Relaxed structures from a DFT study of interstitial Ar at the coherent twin boundary on (111) in Si (Fd-3m)

They can include metastable forms, forms that only their symmetry keeps from distorting, and reference structures, such as a clean host or a free molecule. Many lattices were held, and may come from another functional. Learned potentials proposed many of the starting structures, and made any amorphous part.

A periodic cell with the fault and a point defect at one site (1 Ar and 288 Si atoms), relaxed in r2SCAN:
289
Lattice="11.54 -6.6626 0 0 13.3252 0 0 0 37.7229" pbc="T T T"
Si 5.772 -3.332 -0.002
Si 9.622 -3.335 0.005
Si 7.695 -0.002 -0.003
Si 5.764 3.328 0.005
Si 9.614 3.33 -0.003
Si 0 6.665 -0.002
Si 3.846 6.665 -0.003
Si 7.69 6.661 -0.003
Si 1.923 10.001 0.004
Si 0 0.001 2.348
Si 3.845 0.001 2.348
Si 1.923 3.331 2.348
Si 5.77 -3.331 2.351
Si 9.619 -3.332 2.356
Si 7.694 0 2.351
Si 5.767 3.33 2.356
Si 9.615 3.331 2.351
Si -0.001 6.664 2.351
Si 3.846 6.664 2.351
Si 7.692 6.663 2.351
Si 1.923 9.998 2.356
Si 7.693 -4.442 3.135
Si 1.923 -1.107 3.136
Si 5.769 -1.109 3.132
Si 9.617 -1.11 3.135
Si 0.002 2.22 3.136
Si 3.844 2.22 3.136
Si 7.693 2.221 3.135
Si 1.923 5.552 3.132
Si 5.769 5.553 3.135
Si 9.617 5.553 3.132
Si -0.001 8.885 3.135
Si 3.846 8.885 3.135
Si 7.693 -4.441 5.488
Si 1.923 -1.108 5.489
Si 5.77 -1.11 5.486
Si 9.617 -1.11 5.488
Si 0.001 2.221 5.489
Si 3.845 2.221 5.489
Si 7.693 2.221 5.488
Si 1.923 5.553 5.486
Si 5.77 5.553 5.488
Si 9.617 5.553 5.486
Si 0 8.884 5.488
Si 3.847 8.884 5.488
Si 9.617 -5.552 6.269
Si 3.847 -2.22 6.27
Si 7.693 -2.22 6.269
Si 1.923 1.111 6.273
Si 5.77 1.111 6.269
Si 9.617 1.111 6.27
Si 0 4.442 6.269
Si 3.846 4.442 6.269
Si 7.694 4.443 6.269
Si 1.923 7.774 6.269
Si 5.77 7.774 6.27
Si 0 11.105 6.269
Si 9.617 -5.552 8.621
Si 3.847 -2.22 8.621
Si 7.693 -2.22 8.621
Si 1.923 1.111 8.623
Si 5.77 1.111 8.621
Si 9.617 1.111 8.621
Si 0 4.443 8.621
Si 3.847 4.443 8.621
Si 7.693 4.442 8.621
Si 1.923 7.774 8.621
Si 5.77 7.774 8.621
Si 0 11.105 8.621
Si 5.77 -3.33 9.407
Si 9.617 -3.33 9.407
Si 0 0.001 9.407
Si 3.847 0.001 9.407
Si 7.693 0.001 9.407
Si 1.924 3.333 9.407
Si 5.77 3.332 9.407
Si 9.617 3.332 9.407
Si 0 6.663 9.407
Si 3.847 6.664 9.407
Si 7.693 6.663 9.407
Si 1.923 9.995 9.407
Si 5.771 -3.33 11.779
Si 9.617 -3.33 11.779
Si 0 0.001 11.779
Si 3.847 0.001 11.779
Si 7.694 0.001 11.779
Si 1.924 3.333 11.779
Si 5.771 3.332 11.78
Si 9.617 3.332 11.779
Si 0.001 6.664 11.779
Si 3.847 6.664 11.779
Si 7.694 6.664 11.779
Si 1.924 9.995 11.779
Si 9.617 -5.551 12.565
Si 3.847 -2.22 12.565
Si 7.694 -2.22 12.565
Si 1.924 1.111 12.563
Si 5.77 1.111 12.565
Si 9.617 1.111 12.565
Si 0 4.443 12.565
Si 3.847 4.443 12.565
Si 7.694 4.443 12.565
Si 1.924 7.774 12.565
Si 5.77 7.774 12.565
Si 0 11.105 12.565
Si 9.618 -5.551 14.917
Si 3.848 -2.22 14.917
Si 7.694 -2.22 14.917
Si 1.924 1.111 14.913
Si 5.771 1.111 14.917
Si 9.618 1.111 14.916
Si 0.001 4.442 14.917
Si 3.848 4.443 14.917
Si 7.695 4.443 14.917
Si 1.924 7.774 14.917
Si 5.771 7.774 14.916
Si 0.001 11.106 14.917
Si 7.694 -4.441 15.698
Si 1.924 -1.108 15.697
Si 5.771 -1.109 15.7
Si 9.618 -1.109 15.698
Si 0.002 2.221 15.697
Si 3.846 2.221 15.697
Si 7.694 2.221 15.698
Si 1.924 5.553 15.7
Si 5.771 5.553 15.698
Si 9.618 5.553 15.7
Si 0.001 8.885 15.698
Si 3.848 8.884 15.698
Si 7.695 -4.442 18.051
Si 1.925 -1.107 18.05
Si 5.771 -1.11 18.054
Si 9.619 -1.11 18.051
Si 0.004 2.22 18.05
Si 3.846 2.22 18.05
Si 7.694 2.221 18.051
Si 1.925 5.552 18.054
Si 5.771 5.553 18.051
Si 9.618 5.553 18.054
Si 0.001 8.885 18.051
Si 3.848 8.885 18.051
Si 5.772 -3.331 18.835
Si 9.621 -3.332 18.83
Si 0.002 0.001 18.838
Si 3.847 0.001 18.838
Si 7.695 0 18.835
Si 1.925 3.331 18.838
Si 5.768 3.33 18.83
Si 9.617 3.331 18.835
Si 0.001 6.664 18.835
Si 3.848 6.664 18.835
Si 7.694 6.663 18.835
Si 1.925 9.998 18.83
Si 5.774 -3.333 21.188
Si 9.624 -3.335 21.181
Si 0.002 0.001 21.193
Si 3.847 0.001 21.193
Si 7.697 -0.002 21.188
Si 1.925 3.33 21.193
Si 5.766 3.328 21.181
Si 9.615 3.33 21.188
Si 0.002 6.665 21.188
Si 3.848 6.665 21.188
Si 7.692 6.661 21.188
Si 1.925 10 21.181
Si 3.85 -2.222 21.971
Si 7.703 -2.226 21.963
Si 1.925 1.11 21.984
Si 5.773 1.109 21.971
Si 9.618 1.11 21.975
Si 0.001 4.444 21.971
Si 3.848 4.444 21.971
Si 7.686 4.437 21.963
Si 1.924 7.783 21.963
Si 5.771 7.773 21.975
Si 9.616 7.772 21.971
Si -0.001 11.103 21.971
Si 3.852 -2.225 24.325
Si 7.711 -2.232 24.313
Si 1.925 1.109 24.341
Si 5.776 1.107 24.325
Si 9.618 1.109 24.331
Si 0.001 4.445 24.324
Si 3.848 4.445 24.325
Si 7.678 4.431 24.312
Si 11.537 4.438 24.324
Si 1.924 7.79 24.313
Si 5.771 7.772 24.33
Si 9.613 7.77 24.325
Si 11.533 -4.438 25.11
Si 5.791 -1.124 25.082
Si 9.621 -1.11 25.117
Si 3.856 2.224 25.11
Si 7.694 2.216 25.117
Si 11.538 2.221 25.117
Si 9.597 5.539 25.082
Si 1.924 5.574 25.082
Si 5.768 5.552 25.117
Si 3.85 8.884 25.117
Si 7.694 8.879 25.117
Si 1.924 12.204 25.109
Si 5.853 -1.16 27.424
Si 9.536 5.503 27.424
Si 1.924 5.643 27.425
Si 11.515 -4.43 27.457
Si 9.629 -1.11 27.473
Si 3.874 2.233 27.457
Si 7.691 2.207 27.474
Si 11.532 2.227 27.474
Si 5.759 5.553 27.474
Si 3.857 8.89 27.473
Si 7.698 8.869 27.473
Si 1.925 12.182 27.457
Si 3.97 -0.073 28.221
Si 1.924 3.469 28.221
Si 11.419 6.589 28.221
Si 9.606 -3.327 28.265
Si 7.714 -0.008 28.265
Si 11.536 0.018 28.265
Si 5.782 3.336 28.265
Si 9.603 3.315 28.265
Si 3.852 6.681 28.265
Si 7.674 6.655 28.265
Si 1.924 9.978 28.265
Si 5.786 9.977 28.265
Ar 1.924 1.107 29.452
Si 9.604 -3.327 30.644
Si 7.713 -0.008 30.644
Si 11.535 0.018 30.644
Si 5.783 3.336 30.644
Si 9.602 3.315 30.644
Si 3.852 6.68 30.644
Si 7.674 6.654 30.644
Si 1.923 9.978 30.644
Si 5.785 9.977 30.644
Si 3.968 -0.072 30.686
Si 1.924 3.468 30.686
Si 11.42 6.59 30.685
Si 11.515 -4.429 31.449
Si 9.629 -1.109 31.435
Si 3.873 2.233 31.45
Si 7.691 2.207 31.435
Si 11.531 2.227 31.435
Si 5.758 5.553 31.435
Si 3.856 8.89 31.435
Si 7.697 8.869 31.435
Si 5.851 -1.159 31.484
Si 9.537 5.504 31.484
Si 1.924 5.642 31.484
Si 1.924 12.183 31.45
Si 11.531 -4.438 33.797
Si 5.789 -1.123 33.826
Si 9.619 -1.11 33.792
Si 3.854 2.225 33.798
Si 7.692 2.217 33.792
Si 11.537 2.221 33.792
Si 9.596 5.54 33.826
Si 1.923 5.574 33.826
Si 5.766 5.553 33.792
Si 3.848 8.884 33.792
Si 7.693 8.879 33.792
Si 1.923 12.204 33.798
Si 7.709 -2.231 34.596
Si 1.923 1.109 34.567
Si 5.774 1.107 34.584
Si 9.616 1.109 34.578
Si -0.001 4.445 34.584
Si 3.846 4.445 34.584
Si 7.677 4.432 34.596
Si 11.536 4.438 34.584
Si 1.923 7.79 34.596
Si 5.769 7.772 34.578
Si 9.612 7.77 34.584
Si 3.85 11.101 34.584
Si 3.848 -2.222 36.938
Si 7.701 -2.226 36.946
Si 1.922 1.111 36.925
Si 5.771 1.109 36.938
Si 9.616 1.11 36.934
Si -0.001 4.444 36.937
Si 3.846 4.444 36.938
Si 7.683 4.437 36.946
Si 11.537 4.441 36.937
Si 1.922 7.783 36.946
Si 5.769 7.773 36.934
Si 9.614 7.772 36.938
Si 0 0.001 37.716
Si 3.845 0.001 37.716
Si 1.923 3.33 37.716

A periodic cell with the fault and a point defect at one site (1 Ar and 288 Si atoms), relaxed in r2SCAN:
289
Lattice="11.54 -6.6626 0 0 13.3252 0 0 0 37.7229" pbc="T T T"
Si 11.538 -6.661 2.332
Si 5.762 -3.325 2.321
Si 9.612 -3.327 2.328
Si 3.843 0.002 2.332
Si 7.693 0.004 2.328
Si 11.538 0 2.328
Si 1.921 3.327 2.321
Si 5.77 3.335 2.328
Si 9.62 3.337 2.321
Si 3.844 6.662 2.328
Si 7.688 6.667 2.328
Si 1.921 9.998 2.332
Si 7.682 -4.434 3.102
Si 11.535 -4.438 3.11
Si 1.921 -1.108 3.123
Si 5.769 -1.106 3.11
Si 9.614 -1.108 3.115
Si 3.846 2.224 3.11
Si 7.7 2.229 3.102
Si 11.538 2.221 3.11
Si 1.921 5.544 3.102
Si 5.768 5.555 3.115
Si 9.612 5.556 3.111
Si 3.844 8.884 3.11
Si 7.675 -4.43 5.452
Si 11.534 -4.437 5.464
Si 1.921 -1.108 5.481
Si 5.772 -1.106 5.464
Si 9.614 -1.108 5.47
Si 3.848 2.226 5.464
Si 7.707 2.232 5.452
Si 11.537 2.218 5.464
Si 1.921 5.536 5.452
Si 5.768 5.555 5.47
Si 9.61 5.557 5.464
Si 3.844 8.881 5.464
Si 9.595 -5.538 6.221
Si 3.853 -2.223 6.249
Si 1.921 1.122 6.249
Si 5.787 1.124 6.221
Si 11.53 4.439 6.249
Si 1.921 7.752 6.221
Si 7.691 -2.215 6.256
Si 11.535 -2.22 6.256
Si 9.617 1.112 6.256
Si 3.847 4.443 6.256
Si 7.692 4.447 6.256
Si 5.765 7.774 6.256
Si 9.534 -5.503 8.564
Si 3.87 -2.233 8.597
Si 7.688 -2.206 8.612
Si 11.529 -2.227 8.612
Si 1.922 1.144 8.597
Si 9.626 1.11 8.612
Si 5.849 1.16 8.564
Si 3.854 4.436 8.612
Si 11.513 4.43 8.597
Si 7.695 4.456 8.612
Si 1.922 7.681 8.564
Si 5.757 7.773 8.612
Si 11.419 -6.589 9.361
Si 5.78 -3.335 9.404
Si 9.6 -3.313 9.404
Si 7.712 0.009 9.404
Si 11.533 -0.017 9.405
Si 3.965 0.073 9.361
Si 1.922 3.349 9.404
Si 5.784 3.349 9.404
Si 9.604 3.328 9.404
Si 3.851 6.645 9.404
Si 7.672 6.671 9.404
Si 1.922 9.856 9.361
Ar 1.923 -1.109 10.591
Si 11.42 -6.589 11.824
Si 5.781 -3.334 11.783
Si 9.602 -3.313 11.782
Si 7.713 0.009 11.782
Si 11.534 -0.017 11.783
Si 3.966 0.073 11.823
Si 1.923 3.349 11.782
Si 5.785 3.35 11.782
Si 9.605 3.328 11.783
Si 3.852 6.646 11.782
Si 7.673 6.672 11.782
Si 1.923 9.856 11.825
Si 9.536 -5.502 12.622
Si 3.871 -2.232 12.589
Si 7.69 -2.205 12.574
Si 11.531 -2.226 12.574
Si 1.923 1.143 12.587
Si 9.627 1.111 12.574
Si 5.849 1.161 12.622
Si 3.855 4.437 12.574
Si 11.515 4.431 12.589
Si 7.696 4.457 12.574
Si 1.923 7.682 12.624
Si 5.758 7.774 12.574
Si 3.856 -2.221 14.937
Si 7.694 -2.213 14.931
Si 11.538 -2.218 14.931
Si 1.924 1.124 14.936
Si 9.62 1.114 14.931
Si 3.85 4.445 14.931
Si 7.695 4.45 14.931
Si 11.533 4.442 14.937
Si 5.768 7.776 14.931
Si 9.598 -5.536 14.965
Si 5.79 1.126 14.965
Si 1.924 7.755 14.966
Si 7.679 -4.428 15.734
Si 11.537 -4.434 15.722
Si 1.924 -1.106 15.706
Si 5.775 -1.104 15.722
Si 9.617 -1.106 15.716
Si 3.851 2.228 15.722
Si 7.71 2.235 15.734
Si 1.924 5.539 15.735
Si 5.771 5.557 15.716
Si 9.613 5.559 15.722
Si 0 8.884 15.723
Si 3.848 8.883 15.723
Si 7.686 -4.431 18.084
Si 1.925 -1.105 18.063
Si 5.774 -1.104 18.076
Si 9.618 -1.105 18.072
Si 0 2.227 18.076
Si 3.85 2.227 18.076
Si 7.704 2.232 18.084
Si 1.925 5.548 18.085
Si 5.772 5.558 18.072
Si 9.617 5.559 18.076
Si 0.002 8.887 18.076
Si 3.848 8.887 18.076
Si 5.766 -3.322 18.866
Si 9.616 -3.324 18.858
Si 0.003 0.005 18.854
Si 3.847 0.005 18.854
Si 7.697 0.007 18.858
Si 1.925 3.33 18.866
Si 5.774 3.338 18.858
Si 9.624 3.34 18.865
Si 0.002 6.666 18.859
Si 3.848 6.666 18.858
Si 7.693 6.67 18.858
Si 1.925 10.001 18.854
Si 5.769 -3.324 21.217
Si 9.618 -3.325 21.212
Si 0.003 0.006 21.21
Si 3.848 0.005 21.209
Si 7.696 0.006 21.212
Si 1.925 3.334 21.217
Si 5.773 3.338 21.212
Si 9.621 3.339 21.217
Si 0.002 6.668 21.212
Si 3.849 6.667 21.212
Si 7.694 6.669 21.212
Si 1.925 10.001 21.209
Si 9.619 -5.546 21.993
Si 3.846 -2.214 21.997
Si 7.695 -2.214 21.996
Si 1.925 1.114 21.997
Si 5.771 1.116 21.993
Si 9.619 1.116 21.996
Si 0.001 4.447 21.996
Si 3.849 4.447 21.996
Si 7.695 4.448 21.996
Si 1.925 7.779 21.993
Si 5.771 7.779 21.996
Si 0.004 11.111 21.997
Si 9.618 -5.546 24.347
Si 3.847 -2.214 24.35
Si 7.695 -2.214 24.349
Si 1.925 1.115 24.35
Si 5.771 1.117 24.347
Si 9.618 1.117 24.349
Si 0.001 4.448 24.349
Si 3.848 4.448 24.349
Si 7.695 4.448 24.349
Si 1.925 7.78 24.347
Si 5.771 7.779 24.349
Si 0.003 11.111 24.35
Si 7.695 -4.436 25.13
Si 1.925 -1.104 25.134
Si 5.771 -1.104 25.131
Si 9.618 -1.104 25.132
Si 0.001 2.227 25.131
Si 3.848 2.227 25.131
Si 7.694 2.227 25.13
Si 1.925 5.559 25.13
Si 5.771 5.558 25.132
Si 9.618 5.559 25.131
Si 0.001 8.89 25.131
Si 3.848 8.89 25.131
Si 7.694 -4.436 27.482
Si 1.924 -1.104 27.484
Si 5.771 -1.104 27.482
Si 9.618 -1.104 27.483
Si 0.001 2.227 27.482
Si 3.848 2.227 27.482
Si 7.694 2.227 27.482
Si 1.924 5.558 27.482
Si 5.771 5.558 27.483
Si 9.618 5.558 27.482
Si 0.001 8.889 27.482
Si 3.848 8.889 27.482
Si 5.771 -3.326 28.269
Si 9.617 -3.326 28.269
Si 0 0.006 28.269
Si 3.848 0.006 28.269
Si 7.694 0.006 28.269
Si 1.924 3.337 28.268
Si 5.77 3.337 28.269
Si 9.617 3.337 28.268
Si 0.001 6.668 28.269
Si 3.847 6.668 28.269
Si 7.694 6.668 28.269
Si 1.924 9.999 28.269
Si 5.769 -3.327 30.641
Si 9.616 -3.327 30.641
Si -0.001 0.005 30.641
Si 3.846 0.005 30.641
Si 7.693 0.005 30.641
Si 1.923 3.336 30.641
Si 5.769 3.336 30.641
Si 9.616 3.336 30.641
Si -0.001 6.667 30.641
Si 3.846 6.667 30.641
Si 7.693 6.667 30.641
Si 1.923 9.998 30.641
Si 7.693 -4.437 31.427
Si 1.923 -1.106 31.425
Si 5.769 -1.106 31.427
Si 9.616 -1.106 31.427
Si -0.001 2.225 31.427
Si 3.846 2.225 31.427
Si 7.693 2.225 31.427
Si 1.923 5.557 31.427
Si 5.769 5.557 31.427
Si 9.616 5.557 31.427
Si -0.001 8.888 31.427
Si 3.846 8.888 31.427
Si 7.692 -4.438 33.779
Si 11.538 -4.438 33.779
Si 1.922 -1.107 33.775
Si 5.768 -1.106 33.779
Si 9.615 -1.107 33.778
Si 3.845 2.224 33.779
Si 7.691 2.224 33.779
Si 11.539 2.225 33.779
Si 1.922 5.556 33.779
Si 5.768 5.556 33.778
Si 9.615 5.556 33.779
Si 3.845 8.887 33.779
Si 9.615 -5.549 34.562
Si 3.844 -2.217 34.559
Si 7.692 -2.217 34.56
Si 11.538 -2.217 34.56
Si 1.922 1.113 34.559
Si 5.768 1.114 34.562
Si 9.615 1.114 34.56
Si 3.845 4.445 34.56
Si 7.692 4.446 34.56
Si 1.922 7.777 34.562
Si 5.768 7.777 34.56
Si -0.001 11.109 34.56
Si 9.614 -5.549 36.916
Si 3.842 -2.217 36.912
Si 7.691 -2.217 36.913
Si 11.537 -2.219 36.914
Si 1.921 1.111 36.912
Si 5.767 1.113 36.916
Si 9.615 1.113 36.913
Si 3.845 4.444 36.913
Si 7.691 4.445 36.914
Si 1.921 7.776 36.916
Si 5.767 7.776 36.913
Si 0 11.109 36.912
Si 11.538 -6.66 37.7
Si 5.765 -3.327 37.692
Si 9.613 -3.328 37.698
Si 3.844 0.003 37.7
Si 7.692 0.003 37.697
Si 11.538 0.002 37.697
Si 1.921 3.331 37.692
Si 5.768 3.335 37.698
Si 9.617 3.336 37.693
Si 3.844 6.664 37.697
Si 7.69 6.666 37.697
Si 1.921 9.998 37.7

A periodic cell with the fault and a point defect at one site (1 Ar and 288 Si atoms), relaxed in r2SCAN:
289
Lattice="11.54 -6.6626 0 0 13.3252 0 0 0 37.7229" pbc="T T T"
Ar 3.85 2.222 0.774
Si 9.601 -3.323 2.344
Si 0.009 0.005 2.341
Si 7.684 0.005 2.341
Si 11.525 0.009 2.344
Si 9.633 3.339 2.344
Si 3.847 6.652 2.341
Si 7.709 6.672 2.344
Si 1.923 9.975 2.343
Si 5.771 9.975 2.344
Si 3.846 -0.081 2.4
Si 1.853 3.371 2.4
Si 5.841 3.372 2.401
Si 7.694 -4.442 3.133
Si 9.606 -1.105 3.131
Si 9.627 5.558 3.131
Si 0.001 8.883 3.133
Si 3.847 8.871 3.131
Si 11.505 -4.44 3.154
Si 5.786 -1.142 3.154
Si 7.729 2.223 3.154
Si 1.904 5.581 3.154
Si 5.79 5.581 3.154
Si 1.908 12.183 3.154
Si 3.847 2.22 3.319
Si 7.693 -4.442 5.493
Si 11.529 -4.445 5.508
Si 5.777 -1.118 5.507
Si 9.615 -1.11 5.49
Si 7.703 2.218 5.508
Si 1.92 5.562 5.507
Si 5.773 5.562 5.508
Si 9.617 5.552 5.491
Si 0 8.883 5.493
Si 3.846 8.882 5.49
Si 1.915 12.207 5.508
Si 3.846 2.22 5.629
Si 7.7 -2.225 6.287
Si 11.537 -2.22 6.28
Si 1.902 1.098 6.31
Si 5.791 1.098 6.31
Si 9.623 1.106 6.287
Si 7.696 4.443 6.28
Si 11.533 4.438 6.287
Si 3.847 4.466 6.31
Si 1.924 7.78 6.287
Si 5.77 7.78 6.287
Si 9.61 7.769 6.287
Si 3.847 11.101 6.28
Si 7.698 -2.224 8.639
Si 11.538 -2.22 8.634
Si 9.621 1.107 8.639
Si 7.694 4.442 8.634
Si 11.535 4.439 8.639
Si 1.923 7.778 8.639
Si 5.769 7.778 8.639
Si 9.612 7.77 8.639
Si 3.846 11.103 8.634
Si 1.91 1.103 8.654
Si 5.782 1.103 8.655
Si 3.846 4.456 8.654
Si 5.771 -3.328 9.425
Si 9.618 -3.334 9.424
Si 3.846 -0.002 9.422
Si 7.703 -0.006 9.434
Si 1.921 3.332 9.423
Si 5.771 3.332 9.423
Si 9.614 3.328 9.424
Si 0.003 6.662 9.425
Si 3.846 6.674 9.434
Si 7.69 6.662 9.424
Si 11.529 6.657 9.434
Si 1.922 9.997 9.424
Si 5.77 -3.33 11.796
Si 9.618 -3.333 11.796
Si 3.846 -0.001 11.795
Si 7.698 -0.003 11.803
Si 1.922 3.332 11.795
Si 5.771 3.332 11.795
Si 9.615 3.33 11.796
Si 0.001 6.662 11.796
Si 3.846 6.668 11.803
Si 7.691 6.662 11.796
Si 11.535 6.66 11.803
Si 1.923 9.996 11.796
Si 3.846 -2.221 12.582
Si 7.694 -2.223 12.584
Si 1.922 1.11 12.58
Si 5.77 1.11 12.579
Si 9.619 1.11 12.584
Si 0 4.442 12.582
Si 3.846 4.443 12.58
Si 7.693 4.442 12.582
Si 11.538 4.439 12.584
Si 1.922 7.775 12.584
Si 5.771 7.775 12.584
Si 9.613 7.773 12.584
Si 9.615 -5.552 14.934
Si 3.847 -2.22 14.932
Si 7.694 -2.222 14.934
Si 1.923 1.111 14.931
Si 5.77 1.111 14.93
Si 9.618 1.111 14.934
Si 0 4.442 14.932
Si 3.847 4.442 14.931
Si 7.693 4.442 14.932
Si 1.923 7.774 14.934
Si 5.771 7.774 14.934
Si 0 11.104 14.934
Si 7.693 -4.442 15.717
Si 1.923 -1.11 15.713
Si 5.77 -1.11 15.713
Si 9.617 -1.11 15.714
Si 0 2.221 15.713
Si 3.846 2.221 15.712
Si 7.693 2.221 15.713
Si 1.923 5.552 15.713
Si 5.77 5.552 15.713
Si 9.616 5.552 15.714
Si 0 8.884 15.717
Si 3.846 8.884 15.714
Si 7.693 -4.441 18.068
Si 1.923 -1.11 18.065
Si 5.77 -1.11 18.065
Si 9.617 -1.11 18.066
Si 0 2.221 18.065
Si 3.847 2.221 18.065
Si 7.693 2.221 18.065
Si 1.923 5.552 18.065
Si 5.77 5.552 18.065
Si 9.617 5.553 18.066
Si 0 8.884 18.068
Si 3.847 8.884 18.066
Si 5.77 -3.331 18.848
Si 9.617 -3.331 18.848
Si 0 0 18.847
Si 3.846 0.001 18.847
Si 7.693 0 18.847
Si 1.923 3.332 18.847
Si 5.77 3.332 18.847
Si 9.616 3.332 18.848
Si 0 6.663 18.848
Si 3.846 6.663 18.847
Si 7.693 6.663 18.848
Si 1.923 9.995 18.848
Si 5.77 -3.331 21.2
Si 9.617 -3.33 21.2
Si 0 0.001 21.2
Si 3.847 0.001 21.2
Si 7.693 0.001 21.2
Si 1.923 3.332 21.2
Si 5.77 3.332 21.2
Si 9.617 3.332 21.2
Si 0 6.663 21.2
Si 3.847 6.663 21.2
Si 7.694 6.663 21.2
Si 1.924 9.995 21.2
Si 9.617 -5.551 21.981
Si 3.846 -2.22 21.981
Si 7.693 -2.22 21.981
Si 1.923 1.111 21.982
Si 5.77 1.111 21.982
Si 9.616 1.111 21.981
Si 0 4.442 21.981
Si 3.846 4.442 21.982
Si 7.693 4.442 21.981
Si 1.923 7.773 21.981
Si 5.77 7.773 21.981
Si 0 11.105 21.981
Si 9.618 -5.551 24.333
Si 3.847 -2.221 24.333
Si 7.693 -2.22 24.333
Si 1.924 1.111 24.335
Si 5.77 1.111 24.335
Si 9.616 1.111 24.333
Si 0 4.443 24.333
Si 3.847 4.442 24.335
Si 7.694 4.443 24.333
Si 1.924 7.773 24.333
Si 5.77 7.773 24.333
Si 0.001 11.105 24.333
Si 7.693 -4.441 25.113
Si 1.924 -1.11 25.115
Si 5.769 -1.11 25.115
Si 9.616 -1.109 25.114
Si 0 2.222 25.115
Si 3.847 2.221 25.117
Si 7.693 2.222 25.115
Si 1.923 5.552 25.115
Si 5.771 5.552 25.115
Si 9.617 5.553 25.114
Si 0 8.884 25.113
Si 3.847 8.883 25.114
Si 7.694 -4.441 27.462
Si 1.926 -1.11 27.466
Si 5.769 -1.11 27.466
Si 9.616 -1.109 27.464
Si 0.001 2.224 27.466
Si 3.848 2.222 27.468
Si 7.694 2.223 27.465
Si 1.923 5.552 27.466
Si 5.772 5.552 27.465
Si 9.619 5.554 27.464
Si 0.001 8.884 27.462
Si 3.847 8.882 27.464
Si 5.771 -3.333 28.248
Si 9.615 -3.33 28.249
Si 0.003 0.002 28.247
Si 7.692 0.002 28.247
Si 11.539 0.002 28.248
Si 9.619 3.333 28.248
Si 3.847 6.661 28.247
Si 7.696 6.664 28.249
Si 1.924 9.992 28.249
Si 3.847 0.001 28.255
Si 1.924 3.332 28.255
Si 5.77 3.332 28.255
Si 9.613 -3.328 30.619
Si 0.007 0.004 30.616
Si 3.848 0 30.628
Si 7.688 0.004 30.617
Si 11.535 0.003 30.619
Si 1.924 3.332 30.628
Si 5.771 3.332 30.628
Si 9.623 3.335 30.619
Si 3.848 6.656 30.617
Si 7.7 6.666 30.619
Si 1.925 9.988 30.619
Si 5.77 9.988 30.619
Si 7.694 -4.441 31.411
Si 11.535 -4.437 31.404
Si 5.77 -1.117 31.404
Si 9.608 -1.104 31.4
Si 3.848 2.221 31.422
Si 7.701 2.226 31.404
Si 1.918 5.556 31.404
Si 5.778 5.556 31.404
Si 9.628 5.558 31.4
Si 0.001 8.884 31.411
Si 3.848 8.873 31.4
Si 1.925 12.208 31.404
Si 9.602 -1.102 33.748
Si 9.633 5.561 33.747
Si 3.847 8.865 33.748
Si 7.694 -4.442 33.765
Si 11.529 -4.436 33.753
Si 5.771 -1.123 33.753
Si 3.847 2.221 33.777
Si 7.705 2.226 33.753
Si 1.913 5.559 33.753
Si 5.781 5.559 33.753
Si 0.001 8.883 33.765
Si 1.923 12.202 33.753
Si 11.519 -2.209 34.521
Si 1.906 1.1 34.521
Si 5.79 1.1 34.52
Si 3.847 4.463 34.52
Si 7.716 4.454 34.521
Si 3.847 11.08 34.521
Si 9.616 -5.55 34.552
Si 7.693 -2.223 34.552
Si 9.619 1.113 34.552
Si 1.921 7.773 34.552
Si 5.774 7.773 34.552
Si 0.002 11.102 34.552
Si 9.616 -5.537 36.911
Si 7.681 -2.23 36.911
Si 11.43 -2.158 36.866
Si 1.858 1.072 36.858
Si 5.837 1.072 36.858
Si 9.619 1.125 36.911
Si 3.847 4.518 36.858
Si 7.805 4.505 36.866
Si 1.91 7.766 36.911
Si 5.784 7.766 36.911
Si 3.847 10.977 36.866
Si 0.013 11.095 36.911
Si 3.847 -0.175 37.641
Si 1.773 3.418 37.641
Si 5.923 3.419 37.641
Si 9.589 -3.33 37.706
Si 7.723 -0.017 37.698
Si 11.525 0.024 37.706
Si 9.646 3.333 37.706
Si 11.512 6.646 37.699
Si 3.847 6.696 37.698
Si 7.71 6.687 37.706
Si 1.911 9.968 37.706
Si 5.783 9.968 37.706
